Relaxed structures: Fm-3m NdN(100) on P21/c TaON(100)

2 cells of NdN(100) on 1 of TaON(100), with [010] along [010]; the film is strained by +0.6% and −2.2% in the plane and +0.7% along its normal. The learned potential PET-MAD placed the film on the substrate, for up to three pairs of terminations. DFT then relaxed up to 6 Å on each side of the interface, with the rest of the substrate held and the rest of the film rigid, and the same atoms of each slab alone.

The interface (34 N, 18 Nd, 16 O and 16 Ta atoms), relaxed in r2SCAN+rVV10:
84
Lattice="5.0313 0 0 0 5.1739 0 0 0 56" pbc="T T F"
O 1.169 0.209 7.044
O 1.349 2.797 7.044
Ta 2.158 1.401 8.186
Ta 0.357 3.987 8.189
N 3.767 0.172 8.777
N 3.779 2.757 8.779
N 1.295 0.059 9.531
N 1.22 2.645 9.532
Ta 4.754 1.399 10.146
Ta 2.793 3.986 10.144
O 3.395 2.288 11.272
O 4.152 4.875 11.271
O 0.858 1.373 11.925
O 1.659 3.96 11.923
Ta 2.291 2.242 13.028
Ta 0.225 4.829 13.028
N 3.742 0.995 13.759
N 3.805 3.582 13.759
N 1.29 0.886 14.319
N 1.226 3.473 14.319
Ta 4.807 2.226 15.05
Ta 2.74 4.813 15.05
O 4.168 0.496 16.174
O 3.379 3.083 16.174
O 0.864 2.208 16.792
O 1.652 4.795 16.792
Ta 0.225 0.478 17.916
Ta 2.291 3.065 17.916
N 3.742 1.818 18.647
N 3.805 4.405 18.647
N 1.29 1.709 19.207
N 1.226 4.296 19.207
Ta 2.74 0.463 19.938
Ta 4.807 3.049 19.938
O 4.18 1.318 21.052
O 3.367 3.905 21.052
O 1.644 0.441 21.7
O 0.871 3.028 21.7
Ta 0.245 1.32 22.814
Ta 2.271 3.908 22.814
N 3.811 0.049 23.436
N 3.736 2.636 23.436
N 1.258 2.583 24.198
N 1.258 5.17 24.198
Ta 2.809 1.33 24.776
Ta 4.738 3.917 24.776
O 3.816 2.566 25.914
O 3.731 5.153 25.914
Nd 5.015 1.28 27.701
Nd 2.532 3.867 27.701
N 2.33 1.316 27.862
N 0.186 3.903 27.861
Nd 2.509 1.287 30.248
Nd 0.007 3.874 30.248
N 4.996 1.293 30.251
N 2.551 3.88 30.251
Nd 0 1.292 32.831
N 2.516 1.292 32.831
N 0 3.879 32.831
Nd 2.516 3.879 32.831
N 0 1.292 35.421
Nd 2.516 1.292 35.421
Nd 0 3.879 35.421
N 2.516 3.879 35.421
Nd 0 1.292 38.012
N 2.516 1.292 38.012
N 0 3.879 38.012
Nd 2.516 3.879 38.012
N 0 1.292 40.603
Nd 2.516 1.292 40.603
Nd 0 3.879 40.603
N 2.516 3.879 40.603
Nd 0 1.292 43.193
N 2.516 1.292 43.193
N 0 3.879 43.193
Nd 2.516 3.879 43.193
Nd 2.515 1.291 45.869
Nd 0 3.877 45.869
N 0.003 1.296 45.979
N 2.519 3.883 45.979
N 2.52 1.292 48.359
N 0.004 3.879 48.359
Nd 0.002 1.292 48.488
Nd 2.518 3.879 48.488

The strained slab of Fm-3m NdN(100) alone (18 N and 18 Nd atoms), relaxed in r2SCAN+rVV10:
36
Lattice="5.0313 0 0 0 5.1739 0 0 0 34.56" pbc="T T F"
Nd 0 1.299 6.994
Nd 2.515 3.886 6.994
N 2.515 1.303 7.093
N 0 3.89 7.093
N 0 1.301 9.454
Nd 2.515 1.298 9.506
Nd 0 3.885 9.506
N 2.515 3.888 9.454
Nd 0 1.3 12.098
N 2.515 1.3 12.098
N 0 3.886 12.098
Nd 2.515 3.886 12.098
N 0 1.3 14.689
Nd 2.515 1.3 14.689
Nd 0 3.886 14.689
N 2.515 3.886 14.689
Nd 0 1.3 17.279
N 2.515 1.3 17.279
N 0 3.886 17.279
Nd 2.515 3.886 17.279
N 0 1.3 19.87
Nd 2.515 1.3 19.87
Nd 0 3.886 19.87
N 2.515 3.886 19.87
Nd 0 1.3 22.461
N 2.515 1.3 22.461
N 0 3.886 22.461
Nd 2.515 3.886 22.461
Nd 2.515 1.298 25.136
Nd 5.031 3.885 25.136
N 0.003 1.304 25.247
N 2.518 3.891 25.247
N 2.52 1.3 27.626
N 0.004 3.887 27.626
Nd 0.002 1.3 27.755
Nd 2.518 3.887 27.755
